Relaxed surfaces of LuCoGa (Pnma)

Miller indices refer to the conventional cell with roughly a = 7.0 Å, b = 4.3 Å, c = 6.8 Å. A slab's termination, or an adsorbate's site, needn't be the most stable one. Unless it was free, the lattice is the bulk crystal's, which may come from another functional.

A (101) slab with N added as an adsorbate (16 Co, 16 Ga, 16 Lu and 1 N atoms), relaxed in RPBE with the first 24 atoms held:
49
Lattice="8.7147 0 0 0 9.8369 0 0 0 23.2937" pbc="T T F"
Ga 3.268 5.485 6.44
Ga 7.625 5.485 6.44
Lu 3.268 8.486 6.466
Lu 7.625 8.486 6.466
Lu 1.089 3.319 6.564
Lu 5.447 3.319 6.564
Co 1.089 0.408 7.112
Co 5.447 0.408 7.112
Ga 3.268 1.457 7.289
Ga 7.625 1.457 7.289
Co 1.089 5.981 7.389
Co 5.447 5.981 7.389
Co 3.268 3.789 8.248
Co 7.625 3.789 8.248
Ga 1.089 8.267 8.456
Ga 5.447 8.267 8.456
Co 3.268 9.332 9.023
Co 7.625 9.332 9.023
Ga 1.089 4.471 9.379
Ga 5.447 4.471 9.379
Lu 3.268 6.477 9.353
Lu 7.625 6.477 9.353
Lu 1.089 1.414 9.494
Lu 5.447 1.414 9.494
Lu 7.625 3.532 11.294
Ga 7.625 0.509 11.403
Lu 3.268 3.568 11.353
Lu 1.077 8.339 11.445
Lu 5.459 8.339 11.445
Ga 3.268 0.489 11.451
Co 1.057 5.474 11.764
Co 5.479 5.474 11.764
Ga 3.268 6.486 12.188
Ga 7.625 6.559 12.314
Co 1.078 1.212 12.54
Co 5.458 1.212 12.54
Co 7.625 8.88 13.387
Ga 1.13 3.573 13.516
Ga 5.406 3.573 13.516
Co 7.625 4.568 13.638
Co 3.268 4.739 13.835
Co 3.268 8.396 13.833
Lu 3.268 1.662 14.189
Lu 7.625 1.728 14.235
Ga 1.079 9.408 14.35
Ga 5.457 9.408 14.35
Lu 1.012 6.436 14.368
Lu 5.524 6.436 14.368
N 3.268 6.597 14.382

A (101) slab (16 Co, 16 Ga and 16 Lu atoms), relaxed in RPBE with the first 24 atoms held:
48
Lattice="8.7147 0 0 0 9.8369 0 0 0 23.2937" pbc="T T F"
Ga 3.268 5.485 6.44
Ga 7.625 5.485 6.44
Lu 3.268 8.486 6.466
Lu 7.625 8.486 6.466
Lu 1.089 3.319 6.564
Lu 5.447 3.319 6.564
Co 1.089 0.408 7.112
Co 5.447 0.408 7.112
Ga 3.268 1.457 7.289
Ga 7.625 1.457 7.289
Co 1.089 5.981 7.389
Co 5.447 5.981 7.389
Co 3.268 3.789 8.248
Co 7.625 3.789 8.248
Ga 1.089 8.267 8.456
Ga 5.447 8.267 8.456
Co 3.268 9.332 9.023
Co 7.625 9.332 9.023
Ga 1.089 4.471 9.379
Ga 5.447 4.471 9.379
Lu 3.268 6.477 9.353
Lu 7.625 6.477 9.353
Lu 1.089 1.414 9.494
Lu 5.447 1.414 9.494
Lu 3.268 3.537 11.3
Lu 7.625 3.536 11.301
Ga 3.268 0.48 11.412
Ga 7.625 0.478 11.416
Lu 1.089 8.31 11.443
Lu 5.447 8.31 11.443
Co 1.09 5.457 11.772
Co 5.446 5.457 11.772
Ga 3.268 6.525 12.34
Ga 7.625 6.522 12.341
Co 1.092 1.161 12.552
Co 5.444 1.161 12.552
Co 3.268 8.819 13.4
Co 7.625 8.809 13.406
Ga 1.089 3.493 13.504
Ga 5.447 3.493 13.504
Co 3.268 4.546 13.684
Co 7.625 4.544 13.686
Lu 3.268 1.636 14.236
Lu 7.625 1.633 14.233
Lu 1.091 6.299 14.333
Lu 5.445 6.299 14.333
Ga 1.09 9.306 14.358
Ga 5.446 9.306 14.358
